Relaxed structures: Pnma SrZnO2(100) on P-3m1 La2O3(0001)

2 cells of SrZnO2(100) on 6 of La2O3(0001), with [010] along [1-100]; the film is strained by +4.0% and +2.0% in the plane and −1.8% along its normal. The learned potential PET-MAD placed the film on the substrate, for up to three pairs of terminations. DFT then relaxed up to 6 Å on each side of the interface, with the rest of the substrate held and the rest of the film rigid, and the same atoms of each slab alone.

The interface (36 La, 110 O, 28 Sr and 28 Zn atoms), relaxed in r2SCAN+rVV10:
202
Lattice="0 6.7967 0 -11.7723 0 0 0 0 51.84" pbc="T T F"
O -7.849 2.262 6.761
O -3.925 2.262 6.761
O -0.001 2.262 6.761
O -9.812 5.66 6.761
O -5.888 5.66 6.761
O -1.963 5.66 6.761
La -9.813 1.127 7.389
La -5.889 1.127 7.389
La -1.965 1.127 7.389
La -7.851 4.525 7.389
La -3.927 4.525 7.389
La -0.003 4.525 7.389
O -11.77 0.007 8.924
O -7.846 0.007 8.924
O -3.922 0.007 8.924
O -9.808 3.405 8.924
O -5.883 3.405 8.924
O -1.959 3.405 8.924
La -7.851 2.263 10.418
La -3.927 2.263 10.418
La -0.003 2.263 10.418
La -9.813 5.662 10.418
La -5.889 5.662 10.418
La -1.965 5.662 10.418
O -9.808 1.134 11.092
O -5.884 1.134 11.092
O -1.96 1.134 11.092
O -11.77 4.532 11.092
O -7.846 4.532 11.092
O -3.922 4.532 11.092
O -7.848 2.266 12.858
O -3.924 2.266 12.858
O 0 2.266 12.858
O -9.81 5.664 12.858
O -5.886 5.664 12.858
O -1.962 5.664 12.858
La -9.81 1.133 13.516
La -5.886 1.133 13.516
La -1.962 1.133 13.516
La -7.848 4.531 13.516
La -3.924 4.531 13.516
La 0 4.531 13.516
O -7.848 0 15.006
O -3.924 0 15.006
O 0 0 15.006
O -9.81 3.398 15.006
O -5.886 3.398 15.006
O -1.962 3.398 15.006
La -7.848 2.266 16.497
La -3.924 2.266 16.497
La 0 2.266 16.497
La -9.81 5.664 16.497
La -5.886 5.664 16.497
La -1.962 5.664 16.497
O -9.81 1.133 17.155
O -5.886 1.133 17.155
O -1.962 1.133 17.155
O -7.848 4.531 17.155
O -3.924 4.531 17.155
O 0 4.531 17.155
O -0.025 2.244 18.894
O -5.908 5.672 18.928
O -1.936 5.675 18.888
O -7.853 2.29 18.976
O -3.905 2.256 18.977
O -9.803 5.646 19.001
La -5.881 1.138 19.587
La -1.945 1.09 19.597
La -9.845 1.155 19.624
La -0.029 4.483 19.617
La -7.834 4.552 19.611
La -3.905 4.576 19.588
O -3.759 6.703 21.028
O -11.678 0.022 21.138
O -7.711 0.037 21.1
O -10.146 3.252 21.123
O -5.872 3.418 21.109
O -2.059 3.566 21.099
La -3.772 2.352 22.436
La -7.623 2.196 22.616
La -10.045 5.66 22.579
La -6.075 5.67 22.62
La -2.11 5.697 22.718
La -11.637 2.292 22.824
O -8.126 4.435 22.934
O -5.553 1.087 23.13
O -1.897 1.183 23.158
O -0.145 4.545 23.279
O -9.626 1.034 23.394
O -4.08 4.519 23.406
O -7.084 5.994 24.938
O -7.299 2.489 24.983
Zn -8.231 4.286 25.018
Zn -8.498 0.723 25.068
Sr -5.336 0.888 25.705
Sr -5.104 4.264 25.735
O -9.497 4.313 26.376
O -9.533 0.811 26.566
O -3.892 2.542 26.759
O -3.893 5.996 26.754
Zn -11.071 4.278 27.571
Zn -11.118 0.848 27.663
Sr -8.379 2.561 27.849
Sr -8.353 5.956 27.947
O -6.326 0.867 28.026
O -0.382 2.577 27.953
O -6.303 4.262 27.994
O -0.405 5.946 27.979
Sr -2.465 0.866 28.168
Zn -5.256 2.562 28.244
Sr -2.409 4.263 28.232
Zn -5.247 5.968 28.233
O -9.771 0.868 29.238
O -9.748 4.256 29.178
O -3.963 2.559 29.652
O -3.964 5.954 29.653
Sr -11.237 2.558 30.515
Sr -11.24 5.956 30.528
Zn -8.443 0.875 30.664
Zn -8.447 4.257 30.654
O -1.503 0.868 30.771
O -1.503 4.266 30.771
O -7.389 2.567 30.879
O -7.389 5.965 30.879
Zn -2.538 2.569 31.032
Zn -2.538 5.967 31.032
Sr -5.334 0.844 31.098
Sr -5.334 4.243 31.098
O -9.893 0.854 31.999
O -9.893 4.253 31.999
O -3.824 2.547 32.501
O -3.824 5.945 32.501
Sr -8.386 2.566 33.401
Sr -8.386 5.964 33.401
Zn -11.182 0.835 33.466
Zn -11.182 4.234 33.466
O -6.33 0.837 33.611
O -6.33 4.236 33.611
O -0.444 2.538 33.731
O -0.444 5.936 33.731
Sr -2.499 0.864 33.941
Zn -5.296 2.533 33.875
Sr -2.499 4.262 33.941
Zn -5.296 5.931 33.875
O -9.712 0.851 34.842
O -9.712 4.25 34.842
O -4.008 2.556 35.344
O -4.008 5.954 35.344
Sr -11.22 2.543 36.244
Sr -11.22 5.942 36.244
Zn -8.424 0.869 36.311
Zn -8.424 4.268 36.311
O -1.503 0.868 36.46
O -1.503 4.266 36.46
O -7.389 2.567 36.567
O -7.389 5.965 36.567
Zn -2.538 2.569 36.72
Zn -2.538 5.967 36.72
Sr -5.334 0.844 36.786
Sr -5.334 4.243 36.786
O -9.893 0.854 37.687
O -9.893 4.253 37.687
O -3.824 2.547 38.19
O -3.824 5.945 38.19
Sr -8.386 2.566 39.09
Sr -8.386 5.964 39.09
Zn -11.182 0.835 39.154
Zn -11.182 4.234 39.154
O -6.33 0.837 39.299
O -6.33 4.236 39.299
O -0.444 2.538 39.419
O -0.444 5.936 39.419
Zn -5.296 2.533 39.564
Zn -5.296 5.931 39.564
Sr -2.491 0.845 39.679
Sr -2.491 4.244 39.679
O -9.751 0.85 40.535
O -9.751 4.248 40.535
O -3.963 2.541 40.982
O -3.963 5.939 40.982
Zn -8.473 0.847 41.961
Sr -11.286 2.541 42.01
Zn -8.473 4.246 41.961
Sr -11.286 5.939 42.01
O -1.543 0.843 42.215
O -7.423 2.547 42.193
O -1.543 4.242 42.215
O -7.423 5.945 42.193
Sr -5.339 0.842 42.309
Sr -5.339 4.24 42.309
Zn -2.616 2.541 42.594
Zn -2.616 5.939 42.594
O -9.807 0.846 43.462
O -9.807 4.244 43.462
O -4.192 2.544 43.723
O -4.192 5.942 43.723
Sr -8.47 2.546 44.492
Sr -8.47 5.944 44.492
Zn -5.535 2.541 44.985
Zn -5.535 5.939 44.985
O -6.56 0.844 45.073
O -6.56 4.242 45.073

The strained slab of Pnma SrZnO2(100) alone (56 O, 28 Sr and 28 Zn atoms), relaxed in r2SCAN+rVV10:
112
Lattice="0 6.7967 0 -11.7723 0 0 0 0 33.6" pbc="T T F"
O -7.146 2.556 6.826
O -7.147 5.955 6.827
Zn -8.174 0.857 6.921
Zn -8.172 4.255 6.921
Sr -5.24 0.855 7.404
Sr -5.237 4.254 7.404
O -9.505 0.859 8.185
O -9.504 4.257 8.185
O -3.901 2.554 8.421
O -3.901 5.954 8.421
Zn -11.087 0.858 9.312
Zn -11.086 4.256 9.311
Sr -8.363 2.558 9.625
Sr -8.363 5.957 9.623
O -6.287 0.856 9.679
O -0.393 2.558 9.682
O -6.287 4.254 9.678
O -0.393 5.956 9.681
Sr -2.428 0.86 9.892
Zn -5.235 2.554 9.922
Sr -2.425 4.258 9.897
Zn -5.235 5.952 9.923
O -9.758 0.859 10.917
O -9.757 4.258 10.917
O -3.958 2.553 11.344
O -3.958 5.951 11.344
Sr -11.241 2.553 12.216
Sr -11.241 5.952 12.217
Zn -8.447 0.862 12.367
Zn -8.447 4.261 12.367
O -1.501 0.863 12.473
O -1.501 4.262 12.473
O -7.386 2.562 12.58
O -7.386 5.961 12.58
Zn -2.535 2.564 12.733
Zn -2.535 5.962 12.733
Sr -5.332 0.839 12.799
Sr -5.332 4.238 12.799
O -9.891 0.849 13.7
O -9.891 4.248 13.7
O -3.822 2.542 14.203
O -3.822 5.941 14.203
Sr -8.383 2.561 15.103
Sr -8.383 5.959 15.103
Zn -11.18 0.831 15.168
Zn -11.18 4.229 15.168
O -6.327 0.832 15.312
O -6.327 4.231 15.312
O -0.442 2.533 15.432
O -0.442 5.932 15.432
Sr -2.497 0.859 15.643
Zn -5.293 2.528 15.577
Sr -2.497 4.257 15.643
Zn -5.293 5.926 15.577
O -9.71 0.847 16.543
O -9.71 4.245 16.543
O -4.006 2.551 17.046
O -4.006 5.949 17.046
Sr -11.217 2.538 17.945
Sr -11.217 5.937 17.945
Zn -8.422 0.865 18.012
Zn -8.422 4.263 18.012
O -1.501 0.863 18.161
O -1.501 4.262 18.161
O -7.386 2.562 18.269
O -7.386 5.961 18.269
Zn -2.535 2.564 18.422
Zn -2.535 5.962 18.422
Sr -5.332 0.839 18.488
Sr -5.332 4.238 18.488
O -9.891 0.849 19.389
O -9.891 4.248 19.389
O -3.822 2.542 19.892
O -3.822 5.941 19.892
Sr -8.383 2.561 20.791
Sr -8.383 5.959 20.791
Zn -11.18 0.831 20.856
Zn -11.18 4.229 20.856
O -6.327 0.832 21.001
O -6.327 4.231 21.001
O -0.442 2.533 21.121
O -0.442 5.932 21.121
Zn -5.293 2.528 21.266
Zn -5.293 5.926 21.266
Sr -2.488 0.841 21.381
Sr -2.488 4.239 21.381
O -9.748 0.845 22.237
O -9.748 4.243 22.237
O -3.96 2.536 22.684
O -3.96 5.934 22.684
Zn -8.471 0.842 23.663
Sr -11.284 2.536 23.712
Zn -8.471 4.241 23.663
Sr -11.284 5.935 23.712
O -1.54 0.839 23.916
O -7.421 2.542 23.895
O -1.54 4.237 23.916
O -7.421 5.941 23.895
Sr -5.337 0.837 24.011
Sr -5.337 4.235 24.011
Zn -2.614 2.536 24.295
Zn -2.614 5.934 24.295
O -9.805 0.841 25.164
O -9.805 4.239 25.164
O -4.19 2.539 25.425
O -4.19 5.938 25.425
Sr -8.467 2.541 26.194
Sr -8.467 5.939 26.194
Zn -5.533 2.536 26.687
Zn -5.533 5.934 26.687
O -6.557 0.839 26.774
O -6.557 4.237 26.774

The interface (36 La, 110 O, 28 Sr and 28 Zn atoms), relaxed in r2SCAN+rVV10:
202
Lattice="0 6.7967 0 -11.7723 0 0 0 0 51.84" pbc="T T F"
O -7.849 2.262 6.701
O -3.925 2.262 6.701
O -0.001 2.262 6.701
O -9.812 5.66 6.701
O -5.888 5.66 6.701
O -1.963 5.66 6.701
La -9.813 1.127 7.329
La -5.889 1.127 7.329
La -1.965 1.127 7.329
La -7.851 4.525 7.329
La -3.927 4.525 7.329
La -0.003 4.525 7.329
O -11.77 0.007 8.864
O -7.846 0.007 8.864
O -3.922 0.007 8.864
O -9.808 3.405 8.864
O -5.883 3.405 8.864
O -1.959 3.405 8.864
La -7.851 2.263 10.358
La -3.927 2.263 10.358
La -0.003 2.263 10.358
La -9.813 5.662 10.358
La -5.889 5.662 10.358
La -1.965 5.662 10.358
O -9.808 1.134 11.031
O -5.884 1.134 11.031
O -1.96 1.134 11.031
O -11.77 4.532 11.031
O -7.846 4.532 11.031
O -3.922 4.532 11.031
O -7.848 2.266 12.797
O -3.924 2.266 12.797
O 0 2.266 12.797
O -9.81 5.664 12.797
O -5.886 5.664 12.797
O -1.962 5.664 12.797
La -9.81 1.133 13.455
La -5.886 1.133 13.455
La -1.962 1.133 13.455
La -7.848 4.531 13.455
La -3.924 4.531 13.455
La 0 4.531 13.455
O -7.848 0 14.946
O -3.924 0 14.946
O 0 0 14.946
O -9.81 3.398 14.946
O -5.886 3.398 14.946
O -1.962 3.398 14.946
La -7.848 2.266 16.437
La -3.924 2.266 16.437
La 0 2.266 16.437
La -9.81 5.664 16.437
La -5.886 5.664 16.437
La -1.962 5.664 16.437
O -9.81 1.133 17.095
O -5.886 1.133 17.095
O -1.962 1.133 17.095
O -7.848 4.531 17.095
O -3.924 4.531 17.095
O 0 4.531 17.095
O -9.852 5.634 18.82
O -11.752 2.273 18.878
O -3.962 2.273 18.949
O -5.893 5.714 18.87
O -1.914 5.663 18.887
O -7.828 2.238 18.952
La -1.964 1.159 19.536
La -11.759 4.507 19.514
La -3.934 4.583 19.53
La -9.807 1.077 19.55
La -5.894 1.116 19.612
La -7.857 4.556 19.558
O -1.895 3.364 21.013
O -8.22 6.565 21.019
O -3.769 6.705 20.98
O -11.743 0.08 21.086
O -5.864 3.751 21.128
O -9.65 3.405 21.156
O -6.074 1.145 22.216
La -1.862 5.675 22.366
La -4.039 2.325 22.463
La -0.057 2.284 22.609
La -7.989 2.374 22.6
La -9.799 5.745 22.63
La -5.762 5.676 22.622
O -11.743 4.529 23.103
O -2.033 1.117 23.234
O -3.697 4.555 23.199
O -9.847 1.201 23.276
O -7.849 4.594 23.581
O -4.877 2.191 24.724
O -5.562 5.975 25.019
Zn -7.205 4.883 25.36
Sr -2.942 0.817 25.478
Zn -6.097 1.018 25.559
Sr -3.742 4.223 25.644
O -1.894 2.589 26.527
O -1.95 5.772 26.49
O -7.322 0.88 26.92
O -7.424 4.277 27.044
Sr -0.411 4.249 27.782
Zn -3.119 2.522 28.041
Zn -3.123 5.943 28.039
O -4.18 0.837 28.128
Zn -8.985 0.882 28.054
Sr -0.251 0.869 28.072
O -10.135 2.555 28.138
O -10.129 5.99 28.102
O -4.208 4.232 28.199
Zn -9.075 4.273 28.162
Sr -6.334 2.59 28.462
Sr -6.298 5.973 28.452
O -1.7 5.963 29.348
O -1.71 2.559 29.366
O -7.79 0.87 29.741
O -7.815 4.268 29.791
Sr -3.25 4.26 30.738
Sr -3.244 0.864 30.751
Zn -0.417 2.577 30.8
Zn -0.42 5.938 30.797
O -5.302 2.558 30.904
O -5.302 5.957 30.904
O -11.188 0.859 31.012
O -11.188 4.258 31.012
Zn -6.337 0.858 31.164
Sr -9.133 2.582 31.23
Zn -6.337 4.256 31.164
Sr -9.133 5.981 31.23
O -1.92 2.572 32.131
O -1.92 5.971 32.131
O -7.624 0.879 32.634
O -7.624 4.278 32.634
Sr -0.413 0.861 33.534
Sr -0.413 4.259 33.534
Zn -3.209 2.591 33.599
Zn -3.209 5.989 33.599
O -10.129 2.589 33.743
O -10.129 5.988 33.743
O -4.244 0.889 33.864
O -4.244 4.287 33.864
Zn -9.095 0.894 34.008
Zn -9.095 4.292 34.008
Sr -6.298 2.563 34.074
Sr -6.298 5.961 34.074
O -1.739 2.575 34.975
O -1.739 5.973 34.975
O -7.807 0.871 35.477
O -7.807 4.269 35.477
Sr -3.246 0.883 36.377
Zn -0.451 2.557 36.444
Sr -3.246 4.282 36.377
Zn -0.451 5.955 36.444
O -5.302 2.558 36.593
O -5.302 5.957 36.593
O -11.188 0.859 36.7
O -11.188 4.258 36.7
Zn -6.337 0.858 36.853
Sr -9.133 2.582 36.919
Zn -6.337 4.256 36.853
Sr -9.133 5.981 36.919
O -1.92 2.572 37.82
O -1.92 5.971 37.82
O -7.624 0.879 38.323
O -7.624 4.278 38.323
Sr -0.413 0.861 39.222
Sr -0.413 4.259 39.222
Zn -3.209 2.591 39.287
Zn -3.209 5.989 39.287
O -10.129 2.589 39.432
O -10.129 5.988 39.432
O -4.244 0.889 39.552
O -4.244 4.287 39.552
Zn -9.095 0.894 39.697
Sr -6.288 2.578 39.717
Zn -9.095 4.292 39.697
Sr -6.288 5.977 39.717
O -1.721 2.578 40.661
O -1.721 5.976 40.661
O -7.809 0.884 41.124
O -7.809 4.282 41.124
Sr -3.18 0.885 42.028
Sr -3.18 4.283 42.028
O -11.1 0.883 42.29
Zn -0.461 2.583 42.319
O -11.1 4.282 42.29
Zn -0.461 5.982 42.319
Zn -6.394 0.883 42.439
O -5.372 2.581 42.355
Zn -6.394 4.281 42.439
O -5.372 5.98 42.355
Sr -9.193 2.586 42.569
Sr -9.193 5.984 42.569
O -2.075 2.581 43.419
O -2.075 5.98 43.419
O -7.59 0.883 44.012
O -7.59 4.282 44.012
Zn -3.237 2.59 44.836
Zn -3.237 5.989 44.836
Sr -6.162 2.582 44.913
Sr -6.162 5.981 44.913
O -4.243 0.887 45.145
O -4.243 4.286 45.145

The strained slab of Pnma SrZnO2(100) alone (56 O, 28 Sr and 28 Zn atoms), relaxed in r2SCAN+rVV10:
112
Lattice="0 6.7967 0 -11.7723 0 0 0 0 33.6" pbc="T T F"
O -5.289 2.577 6.875
O -5.289 5.975 6.875
Zn -6.29 0.877 7.192
Sr -3.372 0.878 7.151
Zn -6.29 4.275 7.192
Sr -3.372 4.277 7.151
O -1.944 2.578 8.025
O -1.943 5.976 8.025
O -7.45 0.878 8.604
O -7.45 4.276 8.604
Sr -0.345 0.877 9.496
Sr -0.345 4.275 9.496
Zn -3.13 2.578 9.61
Zn -3.129 5.976 9.61
Zn -9.072 0.879 9.706
O -4.165 0.878 9.665
O -10.201 2.578 9.732
Zn -9.072 4.277 9.706
O -4.165 4.277 9.665
O -10.201 5.976 9.732
Sr -6.35 2.576 10.007
Sr -6.349 5.975 10.007
O -1.711 2.575 10.914
O -1.711 5.973 10.914
O -7.821 0.881 11.354
O -7.821 4.279 11.354
Sr -3.249 0.884 12.324
Sr -3.249 4.282 12.324
Zn -0.413 2.572 12.358
Zn -0.413 5.971 12.358
O -5.306 2.572 12.471
O -5.306 5.97 12.471
O -11.192 0.873 12.579
O -11.192 4.271 12.579
Zn -6.341 0.871 12.732
Zn -6.341 4.269 12.732
Sr -9.137 2.595 12.798
Sr -9.137 5.994 12.798
O -1.924 2.586 13.699
O -1.924 5.984 13.699
O -7.627 0.893 14.201
O -7.627 4.291 14.201
Sr -0.416 0.874 15.101
Sr -0.416 4.273 15.101
Zn -3.213 2.605 15.166
Zn -3.213 6.003 15.166
O -10.133 2.603 15.311
O -10.133 6.001 15.311
O -4.247 0.902 15.431
O -4.247 4.3 15.431
Zn -9.099 0.907 15.575
Sr -6.302 2.576 15.642
Zn -9.099 4.306 15.575
Sr -6.302 5.975 15.642
O -1.743 2.588 16.542
O -1.743 5.987 16.542
O -7.811 0.884 17.044
O -7.811 4.282 17.044
Sr -3.25 0.896 17.944
Sr -3.25 4.295 17.944
Zn -0.455 2.57 18.011
Zn -0.455 5.969 18.011
O -5.306 2.572 18.16
O -5.306 5.97 18.16
O -11.192 0.873 18.267
O -11.192 4.271 18.267
Zn -6.341 0.871 18.42
Zn -6.341 4.269 18.42
Sr -9.137 2.595 18.486
Sr -9.137 5.994 18.486
O -1.924 2.586 19.387
O -1.924 5.984 19.387
O -7.627 0.893 19.89
O -7.627 4.291 19.89
Sr -0.416 0.874 20.79
Sr -0.416 4.273 20.79
Zn -3.213 2.605 20.855
Zn -3.213 6.003 20.855
O -10.133 2.603 20.999
O -10.133 6.001 20.999
O -4.247 0.902 21.119
O -4.247 4.3 21.119
Zn -9.099 0.907 21.264
Sr -6.292 2.592 21.285
Zn -9.099 4.306 21.264
Sr -6.292 5.99 21.285
O -1.725 2.591 22.228
O -1.725 5.99 22.228
O -7.813 0.897 22.691
O -7.813 4.296 22.691
Sr -3.184 0.898 23.595
Sr -3.184 4.296 23.595
O -11.104 0.897 23.858
O -5.375 2.595 23.922
Zn -0.464 2.597 23.886
O -11.104 4.295 23.858
O -5.375 5.993 23.922
Zn -0.464 5.995 23.886
Zn -6.398 0.896 24.006
Zn -6.398 4.294 24.006
Sr -9.197 2.599 24.137
Sr -9.197 5.998 24.137
O -2.079 2.595 24.986
O -2.079 5.993 24.986
O -7.593 0.897 25.579
O -7.593 4.295 25.579
Zn -3.241 2.604 26.404
Zn -3.241 6.002 26.404
Sr -6.166 2.596 26.48
Sr -6.166 5.994 26.48
O -4.247 0.901 26.713
O -4.247 4.299 26.713
